Relaxed structures: amorphous Ti37Ta33Nb30 oxide

A learned potential made each cell by melting and quenching, and DFT then relaxed it at 0 K.

A cell of the glass, with its volume free (Nb9O67Ta9Ti11), relaxed in r2SCAN+rVV10:
96
Lattice="10.933 0 0 0 10.933 0 0 0 10.933" pbc="T T T"
Ti 0.788 10.587 0.254
O 8.337 1.888 0.381
O 10.892 3.388 0.385
Nb 3.992 1.31 0.468
Ti 0.771 5.048 0.487
O 0.252 7.067 0.695
O 7.768 4.894 0.808
O 4.06 7.6 0.763
O 5.979 1.688 0.92
O 1.721 9.405 1.248
O 10.124 10.552 1.156
O 4.092 10.607 1.482
Ta 3.445 8.859 1.946
O 1.25 1.105 2.042
O 3.777 2.422 2.03
O 7.743 10.791 2.117
O 0.578 5.245 2.339
Nb 7.084 1.559 2.501
Nb 7.35 4.829 2.626
Ti 0.593 7.191 2.593
O 6.161 6.206 2.816
Ta 9.376 10.078 2.819
O 5.94 3.496 2.898
O 10.228 8.393 2.926
O 2.226 7.721 3.01
O 8.283 2.804 3.247
O 2.943 4.897 3.154
O 4.667 8.572 3.389
Ta 4.112 3.434 3.641
Ta 0.901 1.466 3.75
O 10.133 0.478 3.864
O 6.178 0.885 3.947
O 8.668 5.222 3.869
Ti 1.375 4.615 4.035
O 2.253 2.825 4.162
O 10.828 3.219 4.153
Ti 5.157 7.035 4.231
O 8.223 9.342 4.25
O 0.408 6.346 4.404
O 4.723 5.126 4.819
O 1.776 0.191 4.874
Nb 9.114 3.669 5.144
O 4.511 2.284 5.154
O 6.515 7.538 5.206
Ta 5.612 0.837 5.845
O 2.071 5.05 5.807
O 3.981 7.354 5.788
O 7.31 3.96 5.929
O 0.506 8.821 5.909
Nb 7.677 8.863 5.931
Ta 10.777 7.137 6.034
O 9.106 2.072 6.063
O 8.964 7.443 6.082
O 7.391 10.912 6.072
O 10.081 4.821 6.348
O 4.734 10.215 6.341
Ti 3.695 5.521 6.361
Ti 1.425 10.478 6.549
O 10.772 0.235 7.075
Ti 8.973 0.492 7.207
O 4.642 4.188 7.329
O 6.136 1.813 7.368
O 2.533 9.244 7.43
Ta 4.232 8.513 7.451
O 2.405 0.945 7.594
Nb 6.399 3.802 7.572
O 6.348 8.499 7.558
O 8.641 9.552 7.591
O 0.266 6.682 7.821
O 3.806 6.533 8.025
Ti 10.724 4.628 8.191
O 1.171 3.494 8.35
O 7.124 5.396 8.357
O 8.525 1.2 8.803
O 9.434 3.61 8.898
Nb 1.952 1.864 9.099
Nb 7.469 8.623 9.184
O 4.449 8.467 9.309
O 9.151 7.801 9.405
O 6.673 3.171 9.479
O 1.993 7.484 9.616
Ta 0.116 7.578 9.739
O 5.115 0.79 9.847
O 0.219 1.239 9.842
O 10.764 5.533 9.85
O 0.278 9.461 9.852
Nb 6.903 1.336 10.017
Ta 3.655 6.689 10.031
O 7.288 10.214 10.04
O 3.296 2.685 10.11
Ti 6.779 5.43 10.174
Ti 9.784 2.418 10.28
O 5.028 5.3 10.283
O 6.802 7.269 10.323
O 2.445 0.427 10.492
O 2.456 5.338 10.903

A cell of the glass, with its volume free (Nb9O72Ta11Ti11), relaxed in r2SCAN+rVV10:
103
Lattice="11.0812 0 0 0 11.0812 0 0 0 11.0812" pbc="T T T"
O 2.551 1.98 0.028
O 2.378 7.2 0.048
O 3.098 4.686 0.158
O 5.838 2.491 0.254
O 11.072 0.693 0.434
O 7.676 0.776 0.397
Ta 1.599 3.606 0.435
Ta 6.809 3.984 0.613
O 9.797 7.155 0.704
Ta 0.607 7.449 0.695
O 7.083 7.981 0.919
O 0.716 9.334 0.929
Ti 3.416 0.533 1.174
O 0.76 5.419 1.158
O 3.938 9.849 1.52
Ta 5.416 8.714 1.607
Ti 8.348 7.015 1.717
Ti 6.611 1.222 1.81
O 4.475 6.937 1.756
O 7.647 5.33 1.981
O 4.779 1.152 2.108
Nb 0.278 10.795 2.124
O 1.977 0.707 2.3
O 1.297 3.344 2.326
O 9.52 10.098 2.258
O 6.579 10.206 2.306
O 6.912 3.037 2.38
O 0.9 7.369 2.687
O 10.691 1.319 3.092
Nb 0.938 5.316 3.122
O 7.851 0.888 3.35
O 10.04 5.716 3.31
O 8.456 7.956 3.303
O 2.789 5.514 3.371
O 5.496 8.239 3.526
Nb 8.165 9.909 3.48
O 5.469 5.087 3.562
O 0.896 9.908 3.742
Nb 4.367 6.537 3.756
Ti 1.162 2.17 3.908
Ta 7.308 4.349 3.886
O 8.971 3.358 4.069
O 3.003 7.928 4.402
Ti 9.224 1.624 4.488
O 2.75 1.601 4.631
O 0.847 3.946 4.646
Ta 1.232 8.33 4.707
O 7.803 5.939 4.873
Nb 9.57 6.587 4.904
O 9.293 10.682 4.883
O 0.757 6.37 4.968
O 10.203 8.34 5.216
O 6.616 3.449 5.294
O 4.47 10.218 5.331
O 0.025 1.667 5.398
O 7.401 9.163 5.411
O 5.064 6.897 5.61
Nb 5.574 8.699 5.725
Nb 3.77 0.767 6.032
O 8.309 1.661 6.107
O 5.144 1.811 6.391
Ti 0.872 4.941 6.447
O 9.988 5.701 6.536
O 1.432 8.864 6.519
O 2.744 4.643 6.555
Ta 9.171 9.821 6.697
O 2.178 1.371 7.084
Ta 7.058 2.713 7.089
Ti 0.369 1.648 7.202
O 0.193 3.491 7.428
O 10.506 10.996 7.393
O 5.777 4.234 7.564
O 5.493 8.948 7.554
O 1.003 6.397 7.683
O 9.456 8.212 7.681
O 7.87 10.5 7.768
O 8.443 3.62 7.912
Nb 4.015 4.424 7.916
O 3.903 11.061 7.967
Ti 10.281 6.679 8.342
Ti 1.488 8.361 8.33
O 6.726 1.62 8.63
O 3.188 8.383 8.693
O 3.541 2.885 8.843
O 3.932 5.922 8.999
Ti 2.791 1.213 9.121
O 0.96 1.434 9.094
Ta 4.589 9.635 9.204
O 1.073 9.942 9.188
O 9.448 1.498 9.287
O 9.55 5.446 9.327
Ti 9.568 3.594 9.407
Ta 7.73 0.312 9.615
O 0.247 7.555 9.691
Nb 10.779 0.018 9.818
O 6.23 10.229 9.932
O 9.219 10.114 9.984
O 0.216 3.596 10.301
O 3.571 10.964 10.326
O 4.822 8.217 10.666
O 8.384 3.609 10.769
Ta 4.06 6.358 10.884
O 5.751 5.363 10.983

A cell of the glass, with its volume free (Nb9O67Ta9Ti11), relaxed in r2SCAN+rVV10:
96
Lattice="10.8755 0 0 0 10.8755 0 0 0 10.8755" pbc="T T T"
O 9.959 0.454 0.045
O 7.393 6.638 0.022
O 2.929 5.204 0.103
O 10.433 8.369 0.146
O 2.517 7.711 0.269
Ti 1.241 9.078 0.301
Nb 3.194 2.011 0.388
O 6.495 0.598 0.615
Nb 10.324 2.271 0.598
O 4.866 2.843 0.668
O 4.957 8.907 0.673
Ti 8.369 10.765 0.747
O 1.293 2.142 1.002
Ta 8.647 5.165 0.971
Ti 5.907 7.396 0.991
O 8.391 1.864 1.345
O 9.915 3.934 1.549
Ta 6.507 2.47 1.568
O 4.911 6.088 1.566
O 1.372 10.272 1.619
O 7.111 4.252 1.712
Ta 2.964 5.87 1.968
O 1.065 6.048 1.997
O 3.242 1.3 2.272
O 9.015 6.458 2.27
O 8.619 10.022 2.341
O 6.715 7.966 2.56
Ti 1.639 0.812 2.811
O 10.609 1.567 2.898
O 5.931 2.13 3.231
O 3.087 4.467 3.179
Ti 10.643 6.473 3.15
O 3.395 7.257 3.243
O 0.235 8.189 3.542
Nb 7.307 9.379 3.618
O 5.757 10.316 3.665
O 1.762 10.466 4.301
O 7.823 0.674 4.418
Ta 9.501 1.608 4.422
O 1.982 2.151 4.51
O 10.683 5.332 4.505
O 5.816 5.419 4.614
O 8.657 3.447 4.653
Ti 4.33 6.696 4.704
O 10.04 10.623 4.886
Nb 5.922 1.037 5.001
Ti 2.645 3.852 4.979
Ta 0.354 9.216 5.124
O 4.094 0.96 5.227
O 7.676 8.483 5.206
O 2.961 5.861 5.548
Nb 7.023 4.462 5.65
O 4.725 8.096 5.695
O 10.522 2.309 5.827
O 8.468 5.832 5.807
O 6.454 2.64 5.85
Ti 10.162 4.187 5.949
Nb 2.348 0.758 5.958
O 10.018 8.082 6.032
O 3.945 3.544 6.147
O 1.274 4.249 6.169
O 1.625 7.909 6.274
O 6.131 10.576 6.367
Ta 8.391 7.493 6.777
O 0.992 10.322 6.777
Ti 1.642 6.004 6.996
O 3.422 10.196 7.051
O 2.209 1.942 7.298
O 8.808 3.801 7.342
O 6.321 5.117 7.252
Ta 5.238 9.194 7.279
O 6.656 7.949 7.526
O 10.709 5.417 7.565
Ta 2.03 9.025 7.88
Nb 3.812 3.043 8.071
O 4.86 1.689 8.18
O 2.919 5.294 8.171
O 3.751 8.182 8.38
O 9.259 8.509 8.35
O 8.28 6.252 8.474
O 1.499 7.216 8.662
Ti 9.506 4.619 8.793
O 5.697 9.971 8.975
O 5.13 4.122 9.191
Nb 6.446 5.373 9.179
O 1.487 9.802 9.523
O 2.692 2.838 9.675
Ta 3.16 6.551 9.662
O 10.249 3.164 9.861
O 5.118 6.666 9.857
O 7.791 4.267 10.019
Nb 8.965 7.787 10.002
O 9.796 5.896 10.409
O 3.633 0.361 10.576
Ti 5.255 10.379 10.616
O 7.849 9.214 10.686

A cell of the glass, with its volume free (Nb9O72Ta11Ti11), relaxed in r2SCAN+rVV10:
103
Lattice="11.0457 0 0 0 11.0457 0 0 0 11.0457" pbc="T T T"
O 6.064 4.232 0.096
O 2.641 3.117 0.278
O 6.808 9.154 0.541
Ta 7.105 0.03 0.584
O 9.752 2.846 0.568
O 3.345 9.511 0.626
Ti 7.676 3.305 0.685
Nb 4.726 5.154 1.27
O 1.743 7.143 1.29
O 8.752 0.122 1.511
O 4.469 7.132 1.529
O 1.113 1.657 1.558
Ti 10.363 0.905 1.682
O 6.984 1.943 1.782
O 5.625 11.038 1.891
O 4.609 3.276 2.048
O 2.932 4.974 2.105
O 3.49 1.17 2.209
Nb 2.463 2.96 2.199
O 8.234 4.25 2.156
Nb 3.62 10.26 2.365
O 0.765 3.949 2.594
O 10.45 5.94 2.597
O 5.868 5.565 2.723
Nb 1.274 6.044 2.724
Ta 5.396 1.751 2.883
Ta 9.888 4.115 3.13
O 10.797 10.86 3.097
O 9.862 2.109 3.181
O 7.24 7.992 3.242
O 4.713 9.066 3.271
O 2.089 9.916 3.272
Nb 5.49 7.341 3.408
O 1.334 7.537 3.932
O 9.928 8.594 3.919
O 2.869 2.954 4.087
Ti 0.469 9.309 4.218
O 4.645 0.496 4.273
O 6.144 2.685 4.332
O 3.913 6.87 4.439
Ti 9.799 0.713 4.55
O 1.901 5.28 4.563
O 8.112 0.25 4.725
Ti 8.361 8.066 4.718
O 9.919 4.34 4.916
O 8.877 6.538 5.414
O 6.262 7.364 5.454
Nb 2.469 6.991 5.626
O 10.974 10.54 5.583
Ta 2.868 3.943 5.73
O 4.71 4.588 5.77
O 9.93 1.87 5.973
Nb 4.281 0.438 6.139
O 1.172 8.459 6.096
Ta 6.019 3.279 6.173
O 7.645 4.129 6.167
O 8.277 9.15 6.185
O 2.557 10.899 6.195
O 5.621 9.931 6.306
O 4.009 2.342 6.385
Ti 7.336 10.67 6.361
O 6.271 1.358 6.583
Ti 9.077 5.27 6.642
O 1.468 3.014 6.654
O 3.744 8.008 6.768
O 2.502 5.582 6.851
Nb 5.554 7.769 7.128
Ta 1.069 9.981 7.286
Ta 10.931 2.383 7.43
O 10.514 6.566 7.619
O 10.058 4.048 7.884
O 0.432 0.621 7.997
O 5.396 6.094 8.03
O 7.764 0.238 8.065
O 7.965 5.747 8.068
O 4.573 0.423 8.183
O 6.133 3.256 8.326
O 6.691 8.572 8.457
O 2.47 9.814 8.496
O 10.761 9.336 8.566
Ti 6.383 1.277 8.733
O 9.587 1.86 8.952
Ta 6.603 5.164 9.222
Nb 10.806 7.208 9.261
Ti 9.871 0.01 9.373
O 0.771 2.878 9.435
O 4.285 8.423 9.685
Ta 3.926 10.323 9.662
O 1.623 7.507 9.762
Ta 10.089 3.739 9.935
O 8.224 4.19 10.041
O 9.247 7.707 10.137
Ti 7.493 8.33 10.125
O 5.691 11.018 10.145
O 10.79 5.447 10.201
O 8.49 10.257 10.183
O 2.807 0.624 10.354
O 7.293 1.683 10.412
O 6.722 6.637 10.388
O 3.847 5.755 10.624
Ti 1.543 1.79 10.733
O 10.907 0.438 10.839
Ta 3.142 7.465 10.947

A cell of the glass, with its volume free (Nb9O67Ta9Ti11), relaxed in r2SCAN+rVV10:
96
Lattice="11.041 0 0 0 11.041 0 0 0 11.041" pbc="T T T"
O 2.108 1.545 0.023
O 8.038 8.162 0.093
O 5.308 3.748 0.183
O 6.385 1.434 0.382
Nb 0.399 7.701 0.405
Ti 2.525 10.823 0.602
O 1.33 9.493 1.113
O 4.21 10.534 1.14
Ti 7.889 0.706 1.24
Ti 0.75 2.563 1.16
O 10.818 0.796 1.251
O 2.098 3.995 1.271
O 7.685 5.778 1.405
O 4.576 6.004 1.359
Ta 2.714 5.694 1.469
O 6.753 10.259 1.52
O 10.151 8.696 1.565
Ti 5.776 2.744 1.659
O 6.202 7.947 1.944
Nb 8.091 8.831 1.907
O 1.343 6.997 2.046
O 7.736 2.259 2.338
O 4.363 2.01 2.43
Nb 11.022 10.425 2.363
O 8.923 10.561 2.384
O 1.937 0.541 2.539
O 10.549 3.118 2.517
Ta 6.143 5.998 2.49
Ta 4.982 9.469 2.492
O 3.656 8.237 2.737
O 5.95 4.167 2.818
O 2.908 5.63 3.4
Ti 9.067 3.021 3.463
O 8.462 7.893 3.467
Ta 3.087 1.51 3.817
O 2.066 3.06 3.806
O 4.341 10.789 3.882
Ti 2.178 7.533 3.958
O 1.148 9.148 3.961
O 6.326 9.378 3.981
O 10.625 0.041 4.111
O 8.667 4.672 4.072
O 6.459 6.424 4.326
Ti 1.776 4.705 4.728
O 1.069 6.449 4.828
O 9.004 1.983 4.994
Nb 7.534 8.183 5.196
O 2.1 0.619 5.309
O 4.218 2.24 5.328
O 3.401 7.827 5.366
Ti 5.391 10.361 5.411
O 6.376 3.876 5.545
Ti 7.706 5.115 5.533
Ta 0.825 10.377 5.451
O 0.214 4.066 5.566
O 8.597 9.666 5.595
O 6.726 0.46 5.701
O 3.002 4.586 6.016
Ta 8.648 0.516 6.097
O 8.209 6.806 6.205
Ta 4.698 3.745 6.349
O 5.915 8.59 6.25
O 4.075 10.547 6.649
O 10.497 0.099 6.681
O 8.698 4.358 6.937
O 5.19 5.78 6.995
Ta 4.248 7.413 6.994
O 1.091 9.261 6.979
Nb 10.526 4.194 7.25
O 8.181 1.087 7.814
O 2.654 6.712 7.767
O 10.926 2.571 7.999
O 5.002 3.256 8.119
O 0.271 5.501 8.312
O 2.734 1.082 8.365
O 4.395 8.688 8.415
O 9.226 9.412 8.396
Nb 10.909 9.822 8.449
Ta 3.992 10.592 8.542
O 2.146 3.738 8.924
Ti 2.073 5.58 9.033
O 5.611 0.332 9.057
Nb 1.34 2.016 9.255
O 0.233 0.382 9.359
Nb 7.242 1.315 9.474
O 7.227 3.095 9.484
Nb 5.571 4.514 9.551
O 4.017 5.444 9.583
O 6.995 5.782 9.663
O 0.466 8.514 9.791
O 2.822 10.141 9.991
O 8.596 0.612 10.615
O 0.1 3.014 10.691
O 1.861 6.377 10.777
Ti 8.258 6.43 10.845
O 10.097 6.429 11.029

A cell of the glass, with its volume free (Nb8O67Ta10Ti11), relaxed in r2SCAN+rVV10:
96
Lattice="10.6018 0 0 0 10.6018 0 0 0 10.6018" pbc="T T T"
O 8.261 9.103 0.121
O 9.689 6.254 0.245
Ta 7.071 3.048 0.365
O 2.01 1.14 0.475
O 0.067 9.818 0.516
O 5.23 5.911 0.573
Ti 8.178 7.327 0.637
O 4.087 8.433 0.728
Ta 3.937 4.378 0.872
O 7.613 1.2 1.039
O 0.807 4.608 0.98
O 1.29 7.43 1.133
O 10.184 1.733 1.333
O 5.53 3.384 1.422
Ti 9.533 4.722 1.516
O 6.603 7.831 1.903
O 8.225 3.386 2.033
O 8.019 5.818 1.959
Nb 4.693 7.321 2.023
Nb 0.363 8.798 2.045
O 2.806 3.328 2.129
O 3.437 5.729 2.234
O 9.303 7.922 2.21
Nb 2.35 1.224 2.289
O 4.222 0.792 2.528
O 1.849 10.047 2.462
Ta 8.836 1.578 2.731
Ti 1.651 4.765 3.068
O 10.393 4.761 3.137
O 9.495 10.473 3.186
Ti 7.663 7.002 3.417
O 3.611 8.178 3.429
O 7.038 1.475 3.522
O 1.143 1.7 3.681
Nb 5.301 1.084 4.023
O 1.825 6.282 4.015
O 5.866 6.747 3.962
O 0.559 8.619 4.102
O 9.313 2.605 4.42
O 8.305 8.289 4.487
O 1.893 3.771 4.681
O 8.094 5.598 4.829
Nb 2.324 7.927 4.803
O 4.214 2.194 4.947
Ti 9.583 9.491 4.92
O 5.497 10.098 4.957
O 4.489 4.846 5.184
Ta 0.568 2.251 5.479
Nb 8.488 4.005 5.607
O 0.107 0.423 5.654
O 6.753 3.395 5.751
O 8.241 10.54 5.833
Ti 3.372 3.689 5.856
Ta 5.42 6.455 5.852
O 3.827 7.306 6.003
O 10.441 4.277 6.183
O 2.219 9.327 6.223
O 1.123 7.106 6.294
O 6.567 7.933 6.431
Ta 6.519 9.821 6.601
O 2.017 2.194 6.718
O 9.948 8.955 6.774
O 6.302 1.299 6.998
O 9.797 2.078 7.073
O 2.452 4.807 7.185
Ti 0.873 5.512 7.203
Ti 9.5 0.232 7.447
O 5.878 5.388 7.414
O 4.322 3.039 7.547
O 8.208 3.882 7.646
Ta 1.127 8.704 7.628
Nb 6.257 2.995 7.679
O 5.04 9.667 7.738
O 7.789 10.027 8.192
O 0.43 10.355 8.454
O 0.7 7.011 8.638
Nb 2.777 2.179 8.658
Ti 9.728 3.235 8.721
O 3.415 0.559 8.923
O 0.191 4.71 8.859
O 4.776 7.442 8.952
O 2.404 8.811 9.084
O 0.875 2.317 9.16
Ti 5.881 6.033 9.257
O 9.197 1.164 9.362
O 6.737 1.888 9.393
Ta 4.212 9.183 9.395
O 6.158 4.13 9.557
O 7.404 6.788 9.647
Ta 7.464 0.016 10.026
O 3.537 3.119 10.074
O 2.83 5.55 10.207
O 8.803 3.737 10.297
Ta 1.058 6.09 10.347
O 5.695 10.162 10.273
Ti 0.245 0.894 10.406
